Relaxed structures: K0.5Na0.5TaO3/SrSnO3 on LaScO3(001)

Each layer is strained to the substrate's lattice, and an alloy is one ordered cell. In a superlattice, the layers' middles were held while the interfaces relaxed.

A superlattice of the two layers (K5Na6O72Sn13Sr13Ta11), relaxed in r2SCAN:
120
Lattice="5.733 0 0 0 5.733 0 0 0 47.9185" pbc="T T T"
Ta 5.718 0.022 0.013
Sn 2.875 2.886 0.007
O 4.37 1.432 0.068
O 4.358 4.327 0.058
K 2.867 0.056 1.971
O 2.694 2.863 2.008
O 0.12 5.682 1.971
Na 0.007 3.071 2.12
O 4.324 1.44 3.892
Ta 2.849 3.007 3.931
O 4.293 4.281 3.893
Ta 0.005 0.15 3.95
O 1.403 1.438 4.001
O 1.416 4.286 4.011
K 2.87 0.043 5.919
O 2.9 2.858 5.913
Na 5.72 3.031 5.942
O 5.698 5.691 5.91
Ta 0 0 7.878
O 1.421 1.445 7.877
O 4.312 1.446 7.878
Ta 2.866 2.866 7.878
O 1.421 4.287 7.877
O 4.312 4.288 7.878
O 0 0 9.847
K 2.867 0 9.847
Na 0 2.867 9.847
O 2.866 2.866 9.847
Ta 0 0 11.816
O 1.421 1.445 11.817
O 4.312 1.446 11.816
Ta 2.866 2.866 11.816
O 1.421 4.287 11.817
O 4.312 4.288 11.816
O 0 0 13.786
K 2.866 0 13.786
Na 0 2.866 13.786
O 2.867 2.867 13.786
O 1.397 1.442 15.719
O 1.403 4.302 15.726
Ta 0.12 0.028 15.753
O 4.296 1.456 15.783
Ta 2.978 2.885 15.76
O 4.291 4.276 15.795
K 2.899 0.042 17.699
O 2.71 2.843 17.719
Na 0.153 3.051 17.654
O 0.082 5.698 17.729
O 4.335 4.259 19.542
O 4.289 1.39 19.603
Ta 0.004 0.129 19.702
Ta 2.92 2.999 19.696
O 1.429 1.412 19.843
O 1.51 4.324 19.822
O 3.149 2.847 21.613
O 5.471 5.615 21.607
Sr 2.868 0.144 21.72
Na 0.011 3.061 21.779
O 1.224 1.641 23.352
O 1.669 4.543 23.455
Sn 0.013 0.002 23.663
Sn 2.845 2.873 23.664
O 4.078 1.224 23.864
O 4.468 4.135 23.938
O 0.363 0.109 25.688
Sr 5.698 2.726 25.657
O 2.489 2.913 25.689
Sr 2.897 5.585 25.681
O 4.111 1.251 27.435
O 4.487 4.117 27.418
Sn 5.73 0.006 27.712
Sn 2.867 2.867 27.713
O 1.249 1.617 28.009
O 1.619 4.487 27.983
Sr 2.833 0.151 29.731
O 3.251 2.797 29.738
Sr 0.031 3.019 29.732
O 5.347 5.652 29.738
O 1.25 1.615 31.474
O 1.616 4.481 31.474
Sn 0 0 31.761
Sn 2.866 2.866 31.761
O 4.117 1.252 32.049
O 4.483 4.118 32.049
O 0.388 0.078 33.781
Sr 5.702 2.715 33.781
O 2.478 2.944 33.781
Sr 2.898 5.582 33.781
O 4.117 1.252 35.513
O 4.483 4.118 35.513
Sn 0 0 35.801
Sn 2.866 2.866 35.801
O 1.25 1.615 36.088
O 1.616 4.481 36.088
Sr 2.835 0.151 37.82
O 3.255 2.789 37.82
Sr 0.031 3.018 37.82
O 5.345 5.655 37.82
O 1.247 1.615 39.562
O 1.621 4.482 39.56
Sn 2.869 2.863 39.84
Sn 5.731 5.729 39.84
O 4.113 1.244 40.132
O 4.488 4.11 40.132
O 0.374 0.066 41.862
Sr 5.704 2.709 41.874
O 2.496 2.937 41.864
Sr 2.896 5.574 41.869
O 4.096 1.214 43.645
O 4.503 4.088 43.654
Sn 2.856 2.849 43.886
Sn 0.012 5.717 43.882
O 1.222 1.629 44.144
O 1.642 4.496 44.148
Sr 2.873 0.068 45.929
O 3.18 2.81 45.902
O 5.463 5.708 45.923
Sr 0.001 2.931 45.957
O 1.42 1.4 47.683
O 1.426 4.351 47.67
